Relaxed point defects in HfTaC (Pnma)

Each is one defect in a periodic cell, named by the atoms that it adds and removes. Nearby atoms may have rearranged, and its site needn't be the most stable one. Unless it was free, the lattice is the bulk crystal's, which may come from another functional.

One interstitial Cl atom (C24ClHf24Ta24), relaxed in r2SCAN with the lattice free:
73
Lattice="0.0297 0 10.233 -0.0148 9.6624 -5.1165 -10.9794 0 5.0846" pbc="T T T"
Ta -0.364 8.834 -3.825
C -4.183 8.832 -2.438
Ta -5.125 7.233 -1.277
Hf -2.336 8.824 -1.117
Hf -2.407 5.662 -1.036
C -9.663 8.841 -0.126
C -1.285 7.229 0.137
C -1.268 4.001 0.249
Hf -8.625 7.235 1.113
Ta -0.353 2.363 1.337
Ta -5.845 5.618 1.282
Ta -0.353 5.639 1.337
Ta -5.846 8.831 1.277
Ta -0.349 8.831 1.291
Hf -3.147 4.001 1.434
Hf -3.132 0.764 1.453
Hf -3.132 7.238 1.453
C -6.79 4.001 2.436
C -6.787 7.219 2.444
C -4.173 2.391 2.668
C -4.173 5.612 2.668
C -4.168 8.833 2.679
Hf -7.807 2.392 3.688
Hf -7.807 5.611 3.688
Hf -7.801 8.822 3.684
Ta -5.109 0.779 3.835
Ta -5.12 4.001 3.823
Ta -10.579 7.228 3.849
Ta -5.109 7.224 3.835
Hf -2.324 2.381 3.966
Ta -10.485 4.001 4.017
Hf -2.324 5.622 3.966
Hf -2.321 8.842 3.999
C -9.648 8.825 4.99
C -9.622 2.363 5.055
C -1.297 4.001 5.077
C -9.622 5.639 5.055
C -1.287 0.766 5.218
C -1.287 7.237 5.218
Hf -8.608 0.765 6.252
Ta -0.328 2.332 6.307
Hf -8.587 4.001 6.27
Ta -0.328 5.67 6.307
Hf -8.608 7.237 6.252
Ta -5.857 2.373 6.397
Hf -3.304 4.001 6.409
Ta -5.857 5.63 6.397
Ta -5.831 8.834 6.394
Hf -3.143 0.759 6.541
Hf -3.143 7.244 6.541
C -6.774 0.769 7.568
C -6.774 4.001 7.567
C -6.774 7.234 7.568
C -4.151 2.402 7.774
Cl -1.328 4.001 7.752
C -4.151 5.6 7.774
Hf -7.788 2.381 8.801
Hf -7.788 5.621 8.801
Hf -7.787 8.844 8.801
Ta -10.572 0.759 8.922
Ta -10.556 4.001 8.937
Ta -10.572 7.243 8.922
Ta -5.095 0.769 8.956
Ta -5.121 4.001 8.955
Hf -2.377 2.34 9.197
C -9.617 2.379 10.094
C -9.617 5.623 10.094
C -1.255 0.773 10.37
Hf -8.595 0.768 11.346
Hf -8.592 4.001 11.351
Ta -5.815 2.384 11.515
C -6.757 0.783 12.677
Ta -10.549 0.775 14.082
